Relaxed structures: Pnma IrGe(101) on P63mc BeO(10-10)

2 cells of IrGe(101) on 5 of BeO(10-10), with [010] along [2-423]; the film is strained by +1.3% and −2.5% in the plane and +0.6% along its normal. The learned potential PET-MAD placed the film on the substrate, for up to three pairs of terminations. DFT then relaxed up to 6 Å on each side of the interface, with the rest of the substrate held and the rest of the film rigid, and the same atoms of each slab alone.

The strained slab of Pnma IrGe(101) alone (24 Ge and 24 Ir atoms), relaxed in r2SCAN+rVV10:
48
Lattice="-5.3774 4.3662 0 -2.6887 -8.7324 0 0 0 25.6" pbc="T T F"
Ge -3.479 -4.265 7.084
Ge -6.288 -2.219 7.125
Ge -3.856 0.742 7.513
Ir -3.85 -1.767 7.748
Ge -1.285 -1.582 7.696
Ir -6.325 0.253 7.751
Ir -4.981 -6.102 7.93
Ir -7.755 -4.017 8.016
Ir -2.271 0.038 9.426
Ir -4.861 2.149 9.424
Ir -3.46 -4.25 9.515
Ge -3.325 -6.777 9.577
Ge -5.975 -4.615 9.573
Ir -6.215 -2.127 9.579
Ge -3.753 -1.837 10.2
Ge -6.411 0.334 10.203
Ge -1.025 -1.272 11.174
Ge -3.754 0.862 11.223
Ge -4.147 -5.067 11.823
Ge -6.885 -2.943 11.841
Ir -3.987 -7.542 11.894
Ir -6.608 -5.409 11.894
Ir -2.562 -3.146 11.956
Ir -5.281 -1.001 11.983
Ir -2.507 -5.804 13.646
Ir -5.196 -3.621 13.646
Ir -1.157 -1.422 13.683
Ir -3.845 0.761 13.683
Ge -3.612 -1.695 13.787
Ge -6.301 0.488 13.787
Ge -1.368 1.05 14.402
Ge -4.056 3.234 14.402
Ge -4.074 -4.991 15.383
Ge -6.763 -2.808 15.383
Ge -1.813 -2.219 16.041
Ge -4.501 -0.036 16.041
Ir -1.61 -4.709 16.059
Ir -4.298 -2.526 16.059
Ir -0.225 -0.29 16.151
Ir -2.914 1.893 16.151
Ir -2.791 -0.681 17.687
Ir -5.479 1.502 17.687
Ir -4.098 -4.993 17.82
Ir -6.787 -2.81 17.82
Ge -3.92 -7.52 18.002
Ge -6.609 -5.337 18.002
Ge -1.607 -4.683 18.504
Ge -4.296 -2.5 18.504
